Relaxed structures from a DFT study of a free-standing (101) film of 8 cation layers cut from polar orthorhombic (Pca21) HfO2; polar axis c, with 1 H2O taken up on each face per 36 Å² cell

They can include metastable forms, forms that only their symmetry keeps from distorting, and reference structures, such as a clean host or a free molecule. Many lattices were held, and may come from another functional. Learned potentials proposed many of the starting structures, and made any amorphous part.

A film (4 H, 16 Hf and 34 O atoms), relaxed in r2SCAN+rVV10:
54
Lattice="5.0147 0 0 0 7.2581 0 0 0 30.6" pbc="T T F"
H 0.685 1.047 6.993
O 0.782 0.314 7.597
H 3.01 2.372 8.693
O 4.564 2.93 9.224
O 2.253 2.125 9.279
Hf 1.36 0.066 9.439
O 2.421 5.587 9.375
Hf 1.036 4.056 9.804
O 0.015 5.852 9.869
O 0.431 1.069 11.029
Hf 3.736 2.135 10.993
O 2.762 0.22 11.111
O 2.452 3.841 11.248
Hf 3.609 5.588 11.274
O 4.967 3.871 11.627
O 4.732 6.416 12.813
Hf 1.378 0.337 12.892
O 2.808 2.048 12.9
O 2.346 5.598 13.025
Hf 1.444 3.657 13.198
O 0.349 1.972 13.642
O 2.398 0.258 14.684
O 0.334 4.503 14.688
Hf 3.739 5.729 14.697
O 2.731 3.683 14.882
Hf 3.766 1.826 14.997
O 4.84 0.053 15.393
O 2.74 5.705 16.478
O 4.859 2.554 16.554
Hf 1.401 3.837 16.584
O 2.47 1.759 16.749
Hf 1.388 7.247 16.738
O 0.335 5.438 17.274
O 2.63 3.82 18.154
O 0.185 0.555 18.279
Hf 3.766 2.027 18.515
Hf 3.792 5.39 18.604
O 2.648 7.162 18.631
O 4.928 3.619 19.05
Hf 1.226 0.102 20.106
O 2.392 2.11 20.114
O 4.789 5.951 20.384
O 2.294 5.17 20.467
O 4.884 1.603 20.574
Hf 0.965 3.595 20.818
O 2.262 0.143 21.826
Hf 3.409 1.853 21.995
O 4.321 3.806 22.034
Hf 3.445 5.704 22.129
O 1.784 2.813 22.507
O 4.434 0.176 22.982
H 0.365 0.187 23.188
O 2.163 5.221 23.521
H 1.908 4.287 23.607

A film (4 H, 16 Hf and 34 O atoms), relaxed in r2SCAN+rVV10:
54
Lattice="5.0147 0 0 0 7.2581 0 0 0 31.5" pbc="T T F"
H 4.746 0.093 7.022
O 0.3 0.681 7.523
H 4.618 2.305 8.103
O 4.556 3.011 8.779
O 2.409 5.671 8.98
Hf 1.297 0.15 9.187
O 2.138 2.112 9.202
Hf 1.184 4.063 9.443
O 0.023 5.801 9.527
O 0.193 0.93 10.73
Hf 3.606 2.156 10.666
O 2.627 0.185 10.906
O 2.511 3.981 10.947
Hf 3.669 5.672 10.972
O 5.008 3.803 11.211
O 2.699 2.095 12.543
Hf 1.324 0.336 12.623
O 4.729 6.342 12.568
O 2.318 5.602 12.781
Hf 1.363 3.711 12.88
O 0.272 1.977 13.326
O 2.367 0.287 14.376
O 0.251 4.474 14.412
Hf 3.663 5.726 14.438
O 2.654 3.671 14.585
Hf 3.714 1.848 14.671
O 4.776 0.06 15.151
O 2.613 5.681 16.173
O 4.781 2.549 16.259
Hf 1.339 3.845 16.296
O 2.379 1.778 16.421
Hf 1.302 7.25 16.526
O 0.253 5.444 17.032
O 2.52 3.79 17.915
Hf 3.679 1.955 18.103
O 0.281 0.666 18.157
O 2.713 7.185 18.285
Hf 3.753 5.352 18.409
O 4.835 3.516 18.803
O 2.571 2.003 19.861
Hf 1.401 0.037 19.981
O 2.258 5.255 20.023
O 4.77 5.964 20.131
Hf 1.166 3.48 20.345
O 0.233 1.485 20.784
O 2.655 0.074 21.604
O 4.77 3.751 21.695
Hf 3.53 5.351 21.797
Hf 3.619 1.954 21.903
O 2.366 3.59 22.064
O 4.331 6.016 23.42
O 4.1 1.53 23.753
H 4.286 6.899 23.823
H 4.427 2.063 24.478

A film (4 H, 16 Hf and 34 O atoms), relaxed in r2SCAN+rVV10:
54
Lattice="5.0147 0 0 0 7.2581 0 0 0 32.1" pbc="T T F"
H 1.924 0.656 7.015
H 1.578 5.512 7.309
O 1.574 4.581 7.597
O 1.514 0.093 7.677
O 4.895 2.422 9.234
Hf 1.151 4.067 9.385
Hf 1.012 0.692 9.495
O 2.297 2.241 9.517
O 0.219 5.961 9.754
O 2.814 4.516 10.474
Hf 3.663 2.543 10.917
O 2.341 0.066 11.096
O 4.823 0.811 11.309
Hf 3.951 5.971 11.347
O 0.071 3.975 11.528
O 2.34 2.475 12.463
Hf 1.346 0.613 12.85
O 2.727 5.361 13.074
O 0.175 6.131 13.075
Hf 1.184 4.001 13.282
O 0.17 2.091 13.671
O 2.739 0.491 14.318
Hf 3.718 5.869 14.792
O 2.482 3.52 15.017
O 0.037 4.32 15.008
Hf 3.87 2.004 15.195
O 4.904 0.098 15.6
O 2.399 5.812 16.318
Hf 1.363 3.907 16.719
O 2.539 1.595 16.904
O 4.984 2.397 16.896
Hf 1.211 0.041 17.124
O 0.23 5.421 17.598
O 2.67 3.819 18.25
Hf 3.691 1.91 18.629
O 0.224 0.555 18.84
O 2.686 7.041 18.84
Hf 3.85 5.295 19.066
O 4.849 3.432 19.446
O 2.582 1.942 20.387
O 2.319 5.11 20.615
Hf 1.441 7.194 20.568
O 4.85 5.839 20.813
Hf 1.162 3.377 20.992
O 0.304 1.387 21.445
O 2.717 7.229 22.163
O 4.794 3.642 22.372
Hf 3.54 5.225 22.433
Hf 3.647 1.841 22.506
O 2.386 3.468 22.681
O 4.192 5.877 24.123
O 4.064 1.396 24.362
H 4.149 6.77 24.502
H 4.372 1.945 25.085
